Relaxed structures from a DFT study of these cases:
- Sn on In's site with added H near the interface of amorphous Al2O3 on bixbyite In2O3(001)
- Sn on In's site near the interface of amorphous Al2O3 on bixbyite In2O3(001)

They can include metastable forms and reference structures, such as a clean host or a free molecule. Learned potentials proposed many of the starting structures, and made any amorphous part.

A periodic cell (Al44In47O138Sn, net moment 1 μB), relaxed in r2SCAN:
230
Lattice="10.1571 0 0 0 10.1571 0 0 0 26.5713" pbc="T T T"
O 6.497 4.046 0.102
O 1.962 4.518 0.261
O 3.884 9.478 0.333
In 2.678 7.777 0.949
In 7.877 2.702 1.11
In 0.088 4.964 1.084
In 7.609 7.762 1.14
In 0.214 9.839 1.062
In 5.292 0.578 1.244
In 2.709 2.793 1.235
In 5.355 5.441 1.258
O 9.315 1.25 2.081
O 1.204 6.447 2.13
O 6.313 9.103 2.126
O 4.208 4.037 2.22
O 4.011 6.798 2.324
O 1.724 9.176 2.399
O 3.666 1.342 2.536
O 8.739 4.141 2.472
O 6.801 6.345 2.517
O 9.079 8.666 2.458
O 6.508 1.75 2.612
O 1.37 3.644 2.671
In 7.829 0.128 3.321
In 2.662 5.253 3.312
In 0.483 7.767 3.647
In 9.979 2.679 3.678
In 5.522 7.766 3.666
In 4.922 2.681 3.761
In 2.667 0.158 3.986
In 7.795 5.229 4.058
O 1.352 1.707 4.824
O 6.447 3.682 4.827
O 9.11 6.814 4.799
O 4.004 8.728 4.752
O 8.746 1.272 4.865
O 3.66 4.144 4.901
O 1.733 6.359 4.876
O 6.794 9.195 4.851
O 6.322 6.442 5.231
O 1.252 9.113 5.202
O 4.103 1.338 5.272
O 9.211 4.033 5.254
In 0.157 0.498 6.219
In 2.686 2.708 6.219
In 7.78 2.698 6.227
In 5.224 4.903 6.237
In 0.162 5.587 6.217
In 2.677 7.78 6.211
In 7.76 7.781 6.206
In 5.232 9.967 6.205
O 6.34 1.36 7.185
O 1.266 4.049 7.21
O 4.106 6.442 7.202
O 9.19 9.122 7.18
O 3.65 9.206 7.544
O 1.718 1.284 7.58
O 9.113 1.735 7.649
O 6.801 4.124 7.567
O 8.737 6.361 7.56
O 1.347 6.82 7.648
O 6.42 8.744 7.63
O 4.024 3.663 7.672
In 7.759 0.165 8.399
In 2.687 5.243 8.428
In 4.875 7.79 8.747
In 0.498 2.705 8.759
In 5.567 2.697 8.766
In 9.961 7.789 8.752
In 2.683 0.166 9.094
In 7.775 5.245 9.091
O 4.017 1.732 9.937
O 9.123 3.665 9.913
O 6.421 6.822 9.876
O 1.336 8.761 9.894
O 8.73 9.22 9.948
O 6.79 1.269 9.953
O 1.721 4.13 9.992
O 3.642 6.374 9.973
O 6.372 4.056 10.319
O 9.2 6.44 10.345
O 4.099 9.147 10.32
O 1.25 1.368 10.358
In 5.198 0.522 11.316
In 2.672 2.678 11.337
In 7.774 2.698 11.272
In 0.155 4.891 11.293
In 5.247 5.593 11.27
In 2.694 7.82 11.288
In 7.748 7.796 11.271
In 0.129 10.002 11.297
O 4.132 4.028 12.183
O 6.289 9.111 12.245
O 1.25 6.43 12.343
O 9.183 1.394 12.386
O 6.424 1.802 12.654
O 8.711 4.164 12.706
O 6.863 6.32 12.659
O 4.064 6.87 12.69
O 9.102 8.775 12.664
O 1.69 9.184 12.669
O 1.344 3.658 12.768
O 3.612 1.302 12.856
In 7.686 0.132 13.422
In 2.743 5.276 13.378
In 4.901 2.734 13.839
In 0.419 7.74 13.788
In 10 2.718 13.922
In 5.517 7.784 13.914
Sn 7.87 5.311 14.163
In 2.561 0.061 14.283
O 3.89 4.319 14.828
O 8.874 6.948 14.836
O 6.979 8.973 14.895
O 4.157 9.034 15.019
O 1.051 1.402 15.092
O 6.762 3.593 15.06
O 8.676 1.136 15.211
O 5.767 1.276 15.229
O 6.227 6.116 15.23
O 2.114 6.288 15.239
O 9.321 4.251 15.299
O 1.092 8.889 15.453
Al 7.241 1.991 15.786
Al 7.979 8.064 15.959
Al 4.762 0.141 16.105
Al 10.126 0.167 16.1
O 3.322 1.155 16.279
Al 6.015 4.717 16.265
Al 3.036 4.931 16.28
O 1.578 3.862 16.373
Al 1.897 2.083 16.733
Al 0.051 4.791 16.722
Al 1.664 7.32 16.658
O 9.122 9.047 16.92
O 4.626 4.081 17.131
O 0.095 6.518 17.182
O 7.453 4.862 17.393
O 7.04 7.583 17.356
O 0.61 1.073 17.538
O 7.287 2.061 17.548
O 2.835 6.117 17.63
O 5.574 9.886 17.584
O 1.454 8.503 18.027
O 9.756 3.931 18.295
Al 7.991 3.457 18.423
Al 7.578 6.307 18.41
Al 9.858 8.131 18.37
O 2.429 2.79 18.451
Al 4.155 3.192 18.569
Al 5.84 8.287 18.587
Al 6.5 0.806 18.718
O 4.127 7.99 18.971
Al 0.744 0.703 19.279
O 4.995 1.801 19.37
Al 1.08 3.594 19.354
Al 3.327 6.208 19.401
O 6.196 6.59 19.401
O 8.894 6.944 19.447
Al 2.591 8.718 19.359
O 6.808 9.399 19.603
O 9.728 9.532 19.608
O 6.92 3.91 19.719
O 4.269 4.558 19.662
O 2.447 0.274 19.76
O 7.707 1.446 20.021
O 0.29 2.197 20.164
O 1.854 4.899 20.229
O 2.093 7.33 20.303
Al 5.937 5.319 20.604
Al 8.226 9.833 20.664
Al 3.934 1.011 20.776
Al 6.495 2.567 20.918
O 4.285 6.265 21.213
Al 8.567 6.784 21.262
Al 3.703 4.241 21.431
O 3.103 2.482 21.503
Al 9.275 2.272 21.577
Al 1.657 6.169 21.645
O 5.543 1.224 21.728
O 7.309 5.676 21.73
O 5.453 3.943 21.788
O 7.898 8.372 21.797
O 3.737 9.5 21.762
O 9.171 0.54 22.01
O 10.049 6.117 22.004
O 7.766 2.951 22.098
Al 3.991 7.723 22.197
O 0.157 3.396 22.502
O 2.494 4.682 22.673
Al 1.835 2.862 22.816
O 1.494 0.977 22.927
O 2.399 7.359 22.86
Al 6.943 4.236 23.09
Al 2.934 -0.001 23.197
Al 6.948 8.295 23.348
Al 0.009 0.081 23.398
Al 9.957 4.957 23.41
Al 5.738 1.189 23.478
O 5.223 7.749 23.483
O 0.11 8.576 23.943
O 6.912 10.027 23.973
O 4.112 0.927 24.11
O 6.169 2.737 24.154
O 8.432 4.668 24.169
O 6.127 5.401 24.156
O 7.955 7.37 24.431
Al 1.758 7.713 24.544
O 1.669 3.157 24.591
O 0.862 5.875 24.554
O 2.497 9.361 24.652
O 9.5 1.068 24.77
Al 4.835 6.362 24.889
Al 2.335 4.88 25.154
O 4.115 4.588 25.286
Al 7.486 5.79 25.272
Al 7.935 0.363 25.372
O 3.139 6.813 25.438
Al 9.45 7.776 25.391
Al 0.48 2.262 25.572
Al 5.278 3.278 25.572
Al 3.236 0.484 25.746
O 6.024 6.74 26.28
O 0.884 8.074 26.31
O 8.617 9.156 26.297
O 4.23 2.017 26.422
O 1.603 1.179 26.517
O 6.946 1.189 26.503
O 9.596 3.237 26.547
O 8.796 6.345 26.538

A periodic cell (Al44In47O138Sn, charge +1), relaxed in r2SCAN:
230
Lattice="10.1571 0 0 0 10.1571 0 0 0 26.5713" pbc="T T T"
O 6.507 4.042 0.106
O 1.967 4.536 0.251
O 3.883 9.479 0.337
In 2.68 7.775 0.932
In 7.881 2.703 1.104
In 0.088 4.973 1.055
In 7.599 7.759 1.126
In 0.215 9.837 1.05
In 5.293 0.58 1.236
In 2.71 2.801 1.212
In 5.341 5.436 1.231
O 9.316 1.246 2.085
O 1.197 6.443 2.131
O 6.31 9.103 2.126
O 4.205 4.04 2.222
O 4.004 6.797 2.32
O 1.72 9.172 2.402
O 3.663 1.346 2.535
O 8.746 4.141 2.471
O 6.788 6.341 2.512
O 9.072 8.663 2.459
O 6.508 1.748 2.618
O 1.377 3.636 2.667
In 7.827 0.126 3.307
In 2.655 5.251 3.295
In 0.479 7.766 3.634
In 5.516 7.761 3.648
In 4.916 2.68 3.748
In 9.979 2.679 3.66
In 2.663 0.158 3.97
In 7.79 5.227 4.04
O 4.005 8.724 4.749
O 1.346 1.707 4.823
O 6.44 3.682 4.825
O 9.107 6.811 4.797
O 6.792 9.193 4.849
O 8.742 1.271 4.861
O 3.653 4.145 4.901
O 1.73 6.355 4.875
O 6.316 6.441 5.23
O 1.251 9.112 5.202
O 4.096 1.337 5.272
O 9.205 4.032 5.253
In 0.152 0.498 6.201
In 2.681 2.708 6.204
In 7.776 2.695 6.21
In 5.217 4.9 6.222
In 0.157 5.587 6.203
In 2.671 7.777 6.197
In 7.753 7.778 6.191
In 5.228 9.962 6.187
O 6.336 1.357 7.171
O 1.261 4.051 7.208
O 4.099 6.436 7.2
O 9.185 9.121 7.169
O 3.645 9.2 7.537
O 1.711 1.285 7.574
O 9.108 1.734 7.64
O 6.794 4.121 7.565
O 8.729 6.362 7.556
O 1.341 6.817 7.645
O 6.414 8.741 7.626
O 4.016 3.662 7.669
In 7.757 0.161 8.378
In 2.679 5.241 8.419
In 0.491 2.705 8.744
In 5.565 2.696 8.746
In 4.868 7.781 8.732
In 9.952 7.788 8.738
In 2.674 0.163 9.077
In 7.764 5.246 9.082
O 6.792 1.274 9.924
O 4.012 1.732 9.927
O 9.116 3.669 9.894
O 6.411 6.818 9.869
O 1.328 8.761 9.881
O 8.724 9.218 9.934
O 1.71 4.131 9.991
O 3.634 6.363 9.974
O 1.242 1.366 10.345
O 6.352 4.053 10.317
O 9.194 6.438 10.331
O 4.088 9.136 10.3
In 5.208 0.499 11.264
In 2.653 2.678 11.322
In 7.775 2.702 11.257
In 0.137 4.889 11.292
In 5.244 5.593 11.275
In 2.681 7.82 11.279
In 7.748 7.79 11.264
In 0.123 9.999 11.288
O 4.116 4.027 12.225
O 6.293 9.109 12.22
O 1.231 6.436 12.329
O 9.182 1.403 12.362
O 6.416 1.768 12.602
O 6.861 6.314 12.64
O 9.097 8.779 12.646
O 8.696 4.175 12.675
O 4.052 6.869 12.681
O 1.679 9.176 12.656
O 3.57 1.272 12.807
O 1.354 3.671 12.775
In 7.696 0.143 13.417
In 2.719 5.303 13.386
In 4.874 2.643 13.754
In 0.398 7.74 13.789
In 9.99 2.731 13.928
In 5.51 7.823 13.893
Sn 7.852 5.312 14.173
In 2.521 0.055 14.293
O 8.848 6.957 14.817
O 3.935 4.398 14.877
O 6.982 8.991 14.873
O 6.67 3.623 14.953
O 4.157 9.071 14.982
O 1.011 1.388 15.069
O 8.634 1.187 15.183
O 5.74 1.315 15.216
O 9.272 4.237 15.248
O 6.177 6.151 15.179
O 2.091 6.293 15.228
O 1.063 8.888 15.44
Al 7.211 2.063 15.778
Al 5.496 4.683 15.796
Al 7.972 8.084 15.956
Al 4.737 0.17 16.098
Al 10.103 0.187 16.105
O 3.284 1.183 16.224
Al 2.854 4.926 16.332
O 1.446 3.854 16.355
Al 1.86 2.112 16.749
Al 1.611 7.311 16.672
Al 9.885 4.803 16.843
O 9.099 9.08 16.913
O 4.577 4.09 17.134
O 0.048 6.546 17.182
O 7.031 7.579 17.327
O 7.921 4.899 17.38
O 0.605 1.073 17.541
O 7.277 2.097 17.529
O 5.567 9.901 17.558
O 2.769 6.119 17.65
O 1.433 8.519 18.018
O 2.451 2.801 18.44
O 9.835 3.825 18.407
Al 7.603 6.296 18.374
Al 9.834 8.152 18.377
Al 8.034 3.448 18.458
Al 4.177 3.205 18.578
Al 5.848 8.28 18.564
Al 6.501 0.82 18.694
O 4.126 7.986 18.938
Al 0.754 0.695 19.289
O 6.197 6.571 19.349
Al 2.59 8.713 19.338
O 5 1.804 19.363
Al 1.135 3.557 19.422
Al 3.36 6.229 19.401
O 8.88 6.983 19.452
O 6.807 9.41 19.578
O 9.722 9.545 19.612
O 2.465 0.267 19.744
O 6.882 3.926 19.669
O 4.273 4.578 19.657
O 7.714 1.47 19.982
O 0.356 2.154 20.236
O 1.905 4.861 20.317
O 2.093 7.321 20.283
Al 5.936 5.325 20.578
Al 8.216 9.848 20.657
Al 3.944 1.013 20.772
Al 6.497 2.582 20.894
O 4.298 6.292 21.201
Al 8.563 6.8 21.25
Al 3.687 4.255 21.429
O 3.108 2.483 21.505
Al 9.301 2.28 21.601
Al 1.661 6.185 21.649
O 5.56 1.23 21.716
O 7.304 5.689 21.711
O 5.452 3.954 21.774
O 7.885 8.385 21.793
O 3.745 9.508 21.764
O 9.146 0.548 22.023
O 10.05 6.13 21.998
O 7.78 2.982 22.061
Al 4.002 7.735 22.199
O 0.175 3.409 22.529
O 2.536 4.683 22.747
Al 1.853 2.861 22.834
O 1.488 0.977 22.932
O 2.404 7.371 22.852
Al 6.939 4.252 23.065
Al 2.933 0.005 23.194
Al 6.948 8.303 23.345
Al 0.002 0.08 23.394
Al 9.953 4.975 23.405
Al 5.739 1.194 23.467
O 5.224 7.755 23.493
O 0.114 8.576 23.945
O 6.906 10.031 23.978
O 4.112 0.936 24.105
O 6.178 2.74 24.144
O 8.428 4.675 24.158
O 6.122 5.404 24.152
O 7.955 7.376 24.429
Al 1.76 7.717 24.535
O 1.693 3.136 24.614
O 0.858 5.883 24.556
O 2.501 9.364 24.652
O 9.5 1.062 24.777
Al 4.84 6.375 24.884
Al 2.348 4.874 25.127
O 4.133 4.602 25.336
Al 7.488 5.793 25.258
Al 7.932 0.362 25.371
O 3.142 6.822 25.431
Al 9.453 7.775 25.386
Al 0.482 2.253 25.571
Al 5.292 3.278 25.565
Al 3.24 0.483 25.741
O 6.03 6.748 26.281
O 0.883 8.08 26.317
O 8.616 9.154 26.3
O 4.237 2.016 26.422
O 1.603 1.173 26.529
O 6.95 1.186 26.512
O 9.602 3.232 26.549
O 8.797 6.344 26.535

A periodic cell (Al44In47O138Sn, charge +1), relaxed in r2SCAN:
230
Lattice="10.1571 0 0 0 10.1571 0 0 0 26.5713" pbc="T T T"
O 6.5 4.037 0.121
O 1.974 4.527 0.274
O 3.89 9.482 0.344
In 2.689 7.779 0.947
In 7.886 2.702 1.113
In 0.093 4.97 1.079
In 7.612 7.763 1.138
In 0.223 9.84 1.062
In 5.302 0.581 1.245
In 2.716 2.793 1.234
In 5.358 5.439 1.255
O 9.325 1.248 2.094
O 1.208 6.445 2.14
O 6.32 9.104 2.135
O 4.213 4.04 2.232
O 4.017 6.8 2.333
O 1.729 9.176 2.411
O 3.674 1.344 2.547
O 8.751 4.141 2.482
O 6.804 6.346 2.525
O 9.084 8.665 2.468
O 6.516 1.748 2.625
O 1.382 3.638 2.683
In 7.836 0.127 3.321
In 2.666 5.251 3.31
In 0.49 7.768 3.647
In 9.986 2.678 3.677
In 5.529 7.764 3.664
In 4.927 2.682 3.761
In 2.674 0.158 3.987
In 7.801 5.228 4.057
O 1.357 1.706 4.835
O 6.452 3.681 4.835
O 9.118 6.813 4.808
O 4.015 8.726 4.761
O 8.752 1.271 4.874
O 3.665 4.144 4.91
O 1.742 6.358 4.883
O 6.803 9.195 4.86
O 6.329 6.441 5.241
O 1.261 9.112 5.213
O 4.109 1.337 5.282
O 9.216 4.033 5.264
In 0.163 0.498 6.219
In 2.693 2.708 6.219
In 7.787 2.696 6.226
In 5.23 4.9 6.236
In 0.17 5.587 6.216
In 2.684 7.778 6.211
In 7.766 7.78 6.206
In 5.24 9.964 6.203
O 6.349 1.357 7.188
O 1.272 4.049 7.214
O 4.113 6.439 7.207
O 9.195 9.122 7.184
O 3.657 9.202 7.549
O 1.724 1.283 7.587
O 6.808 4.121 7.573
O 8.742 6.362 7.567
O 6.426 8.742 7.637
O 9.12 1.733 7.655
O 4.031 3.662 7.678
O 1.352 6.817 7.652
In 7.765 0.162 8.399
In 2.693 5.242 8.427
In 4.879 7.789 8.749
In 0.506 2.703 8.76
In 5.576 2.695 8.765
In 9.965 7.787 8.752
In 2.69 0.163 9.095
In 7.78 5.244 9.093
O 4.024 1.728 9.934
O 9.129 3.662 9.913
O 6.425 6.821 9.879
O 1.342 8.757 9.892
O 8.737 9.216 9.947
O 6.796 1.269 9.95
O 1.725 4.128 9.988
O 3.646 6.374 9.971
O 6.378 4.057 10.317
O 9.205 6.435 10.345
O 4.104 9.146 10.322
O 1.257 1.363 10.36
In 5.203 0.522 11.319
In 2.678 2.675 11.335
In 7.778 2.697 11.272
In 0.158 4.885 11.294
In 5.253 5.592 11.272
In 2.702 7.819 11.29
In 7.757 7.793 11.276
In 0.137 9.996 11.301
O 4.135 4.027 12.174
O 6.3 9.111 12.238
O 1.256 6.427 12.333
O 9.184 1.39 12.375
O 6.425 1.803 12.646
O 8.712 4.162 12.699
O 6.869 6.313 12.653
O 4.072 6.865 12.684
O 9.115 8.771 12.66
O 1.701 9.18 12.663
O 3.617 1.299 12.844
O 1.341 3.655 12.755
In 7.692 0.131 13.424
In 2.744 5.272 13.376
In 4.902 2.728 13.844
In 0.433 7.733 13.794
In 10.002 2.715 13.924
In 5.525 7.777 13.916
Sn 7.872 5.303 14.164
In 2.566 0.059 14.286
O 3.874 4.299 14.816
O 8.879 6.942 14.817
O 6.992 8.962 14.886
O 4.17 9.034 15.002
O 1.053 1.401 15.078
O 6.763 3.592 15.051
O 8.68 1.14 15.196
O 5.778 1.268 15.214
O 6.23 6.105 15.222
O 2.116 6.293 15.224
O 9.322 4.249 15.289
O 1.097 8.894 15.441
Al 7.246 1.991 15.783
Al 7.992 8.057 15.957
Al 4.772 0.136 16.099
Al 10.135 0.166 16.098
O 3.326 1.151 16.25
Al 6.035 4.716 16.278
Al 3.04 4.92 16.276
O 1.576 3.859 16.357
Al 1.906 2.085 16.73
Al 0.049 4.784 16.722
Al 1.669 7.305 16.664
O 9.131 9.047 16.911
O 4.633 4.08 17.119
O 0.093 6.513 17.166
O 7.051 7.572 17.349
O 7.473 4.856 17.392
O 0.622 1.073 17.531
O 7.29 2.063 17.54
O 2.835 6.107 17.622
O 5.584 9.883 17.575
O 1.46 8.497 18.02
O 9.767 3.925 18.293
O 2.44 2.796 18.438
Al 8.003 3.445 18.434
Al 7.594 6.303 18.414
Al 9.864 8.138 18.372
Al 4.167 3.196 18.569
Al 5.851 8.283 18.584
Al 6.503 0.806 18.715
O 4.133 7.984 18.955
Al 0.754 0.707 19.278
O 5 1.8 19.363
Al 1.094 3.595 19.355
Al 3.335 6.208 19.398
O 6.209 6.592 19.399
O 8.909 6.946 19.446
Al 2.601 8.718 19.352
O 6.818 9.401 19.597
O 9.735 9.539 19.602
O 6.929 3.917 19.718
O 4.28 4.562 19.658
O 2.457 0.274 19.753
O 7.714 1.456 20.008
O 0.302 2.201 20.165
O 1.869 4.901 20.229
O 2.104 7.332 20.3
Al 5.947 5.327 20.608
Al 8.235 9.839 20.662
Al 3.945 1.013 20.776
Al 6.508 2.574 20.919
O 4.297 6.269 21.211
Al 8.58 6.788 21.264
Al 3.714 4.243 21.43
O 3.114 2.484 21.502
Al 9.294 2.279 21.584
Al 1.67 6.174 21.645
O 5.556 1.229 21.726
O 7.32 5.682 21.734
O 5.465 3.948 21.789
O 7.909 8.377 21.796
O 3.749 9.504 21.764
O 9.182 0.545 22.008
O 10.063 6.122 22.007
O 7.781 2.957 22.098
Al 4.004 7.726 22.198
O 0.172 3.401 22.509
O 2.508 4.685 22.677
Al 1.851 2.866 22.822
O 1.504 0.982 22.935
O 2.413 7.362 22.862
Al 6.956 4.24 23.092
Al 2.946 0.003 23.2
Al 6.959 8.3 23.347
Al 0.018 0.084 23.398
Al 9.972 4.963 23.413
Al 5.748 1.193 23.476
O 5.235 7.749 23.488
O 0.124 8.581 23.951
O 6.92 10.03 23.977
O 4.123 0.933 24.114
O 6.183 2.739 24.159
O 8.447 4.673 24.173
O 6.139 5.401 24.166
O 7.966 7.379 24.436
Al 1.771 7.716 24.543
O 1.682 3.162 24.602
O 0.875 5.882 24.564
O 2.511 9.363 24.656
O 9.509 1.069 24.775
Al 4.848 6.369 24.892
Al 2.347 4.884 25.163
O 4.128 4.596 25.304
Al 7.503 5.8 25.267
Al 7.943 0.365 25.375
O 3.151 6.821 25.448
Al 9.464 7.782 25.395
Al 0.488 2.263 25.573
Al 5.288 3.28 25.575
Al 3.247 0.485 25.748
O 6.038 6.744 26.29
O 0.894 8.083 26.323
O 8.627 9.159 26.307
O 4.239 2.018 26.43
O 1.61 1.18 26.527
O 6.958 1.185 26.516
O 8.807 6.348 26.545
O 9.608 3.235 26.558

A periodic cell (Al44In47O138Sn, charge +1), relaxed in r2SCAN:
230
Lattice="10.1571 0 0 0 10.1571 0 0 0 26.5713" pbc="T T T"
O 6.491 4.037 0.114
O 1.966 4.526 0.266
O 3.882 9.485 0.329
In 2.684 7.778 0.938
In 7.88 2.702 1.104
In 0.085 4.971 1.066
In 7.603 7.763 1.131
In 0.217 9.841 1.051
In 5.295 0.578 1.233
In 2.71 2.79 1.223
In 5.349 5.436 1.246
O 9.317 1.245 2.084
O 1.202 6.441 2.131
O 6.31 9.101 2.129
O 4.207 4.035 2.225
O 4.009 6.795 2.326
O 1.722 9.171 2.402
O 3.668 1.338 2.537
O 8.747 4.136 2.473
O 6.798 6.34 2.517
O 9.078 8.661 2.459
O 6.511 1.742 2.618
O 1.379 3.63 2.676
In 7.828 0.12 3.311
In 2.661 5.243 3.3
In 0.483 7.759 3.637
In 9.984 2.667 3.667
In 5.525 7.754 3.657
In 4.92 2.672 3.753
In 2.672 0.147 3.977
In 7.795 5.217 4.048
O 1.354 1.693 4.828
O 6.448 3.669 4.828
O 9.115 6.799 4.8
O 4.011 8.713 4.755
O 8.752 1.255 4.864
O 3.659 4.131 4.905
O 1.735 6.343 4.876
O 6.803 9.178 4.853
O 6.323 6.426 5.235
O 1.259 9.097 5.205
O 4.104 1.322 5.274
O 9.212 4.018 5.254
In 0.163 0.481 6.208
In 2.69 2.691 6.213
In 7.786 2.678 6.214
In 5.227 4.882 6.229
In 0.168 5.567 6.209
In 2.68 7.76 6.202
In 7.764 7.76 6.199
In 5.237 9.948 6.195
O 6.352 1.337 7.167
O 1.268 4.027 7.214
O 4.105 6.415 7.2
O 9.202 9.098 7.183
O 3.655 9.18 7.544
O 1.726 1.26 7.585
O 9.124 1.713 7.642
O 6.806 4.099 7.566
O 8.741 6.34 7.559
O 1.353 6.795 7.648
O 6.427 8.723 7.629
O 4.029 3.641 7.673
In 7.779 0.134 8.381
In 2.686 5.215 8.425
In 4.878 7.758 8.733
In 0.51 2.668 8.761
In 5.579 2.67 8.75
In 9.968 7.758 8.751
In 2.681 0.133 9.094
In 7.781 5.213 9.087
O 6.809 1.238 9.907
O 4.029 1.7 9.927
O 9.136 3.631 9.905
O 6.425 6.794 9.856
O 1.344 8.722 9.899
O 1.724 4.092 9.995
O 3.648 6.337 9.971
O 8.75 9.195 9.961
O 6.376 4.02 10.32
O 9.208 6.397 10.328
O 4.1 9.105 10.308
O 1.25 1.317 10.372
In 7.809 2.641 11.25
In 5.23 0.462 11.262
In 2.671 2.643 11.327
In 0.149 4.858 11.311
In 5.251 5.568 11.254
In 2.695 7.785 11.295
In 7.766 7.764 11.255
In 0.153 9.92 11.346
O 4.129 4.013 12.216
O 6.315 9.075 12.232
O 1.273 6.397 12.304
O 9.213 1.318 12.401
O 6.444 1.715 12.558
O 6.884 6.285 12.586
O 8.716 4.074 12.698
O 4.084 6.859 12.685
O 9.117 8.637 12.707
O 1.686 9.098 12.707
O 3.587 1.257 12.816
O 1.37 3.643 12.776
In 7.72 0.085 13.449
In 2.733 5.293 13.382
In 4.928 2.642 13.717
In 10.044 2.687 13.916
In 0.381 7.586 13.883
In 5.511 7.828 13.914
Sn 7.761 5.266 14.09
In 2.517 0.02 14.289
O 6.571 3.724 14.806
O 9.432 5.997 14.808
O 7.12 8.807 14.829
O 3.882 4.41 14.883
O 4.252 9.228 14.978
O 1.049 1.35 15.072
O 6.144 6.193 15.134
O 5.952 1.437 15.161
O 2.145 6.393 15.243
O 8.613 0.906 15.265
O 8.944 3.513 15.522
O 0.984 8.86 15.487
Al 7.51 2.291 15.728
Al 5.446 4.743 15.758
Al 4.833 0.402 16.008
Al 10.09 0.149 16.136
O 3.376 1.345 16.245
O 1.373 3.92 16.186
Al 2.809 4.969 16.317
Al 7.37 9.036 16.505
Al 9.748 4.897 16.575
Al 1.832 2.175 16.678
Al 1.573 7.337 16.71
O 4.583 4.171 17.135
O 9.005 9.204 17.115
O 0.009 6.607 17.217
O 7.829 5.013 17.276
O 5.994 10.044 17.253
O 6.843 7.67 17.41
O 0.636 1.096 17.522
O 7.329 2.203 17.512
O 2.719 6.124 17.679
O 1.423 8.556 18.047
O 2.402 2.917 18.342
O 9.795 3.966 18.294
Al 7.613 6.39 18.301
Al 8.034 3.591 18.368
Al 9.834 8.167 18.409
Al 4.15 3.212 18.518
Al 6.566 0.927 18.663
Al 5.821 8.171 18.807
O 4.109 8.087 18.945
Al 0.739 0.742 19.273
O 4.966 1.762 19.256
Al 1.061 3.656 19.307
Al 3.217 6.143 19.435
O 6.248 6.54 19.409
Al 2.565 8.749 19.377
O 8.844 7.03 19.457
O 6.724 9.477 19.582
O 6.904 3.924 19.664
O 4.252 4.536 19.67
O 9.734 9.575 19.662
O 2.447 0.314 19.75
O 7.72 1.461 20.013
O 0.325 2.239 20.167
O 1.856 4.934 20.234
O 2.082 7.357 20.32
Al 5.948 5.294 20.592
Al 3.946 1.02 20.739
Al 8.204 9.873 20.668
Al 6.538 2.596 20.904
O 4.286 6.286 21.18
Al 8.544 6.806 21.252
Al 3.716 4.226 21.435
O 3.116 2.481 21.498
Al 9.306 2.3 21.569
O 5.554 1.256 21.687
O 7.303 5.684 21.737
Al 1.645 6.187 21.665
O 3.746 9.507 21.748
O 5.469 3.947 21.783
O 7.851 8.398 21.778
O 9.15 0.574 22.024
O 10.034 6.139 22.003
O 7.794 2.991 22.079
Al 3.988 7.727 22.189
O 0.17 3.417 22.518
O 2.512 4.686 22.676
Al 1.845 2.868 22.815
O 1.489 0.988 22.921
O 2.404 7.364 22.868
Al 6.952 4.257 23.084
Al 2.936 0.015 23.178
Al 6.932 8.313 23.344
Al 0.003 0.095 23.39
Al 5.736 1.208 23.446
Al 9.95 4.975 23.407
O 5.213 7.751 23.485
O 0.112 8.589 23.942
O 6.899 10.043 23.966
O 4.114 0.945 24.09
O 6.178 2.746 24.142
O 8.432 4.683 24.175
O 6.124 5.407 24.163
O 7.949 7.392 24.425
Al 1.762 7.727 24.544
O 1.688 3.152 24.599
O 0.868 5.88 24.552
O 2.504 9.374 24.639
O 9.5 1.072 24.776
Al 4.834 6.375 24.887
Al 2.336 4.877 25.152
O 4.119 4.601 25.303
Al 7.489 5.811 25.261
Al 7.929 0.372 25.363
Al 9.448 7.794 25.384
O 3.141 6.829 25.451
Al 0.483 2.263 25.567
Al 5.283 3.283 25.561
Al 3.243 0.49 25.732
O 6.028 6.748 26.285
O 0.883 8.089 26.312
O 8.612 9.166 26.299
O 4.233 2.018 26.416
O 1.604 1.18 26.522
O 6.947 1.19 26.508
O 9.601 3.237 26.55
O 8.798 6.356 26.533
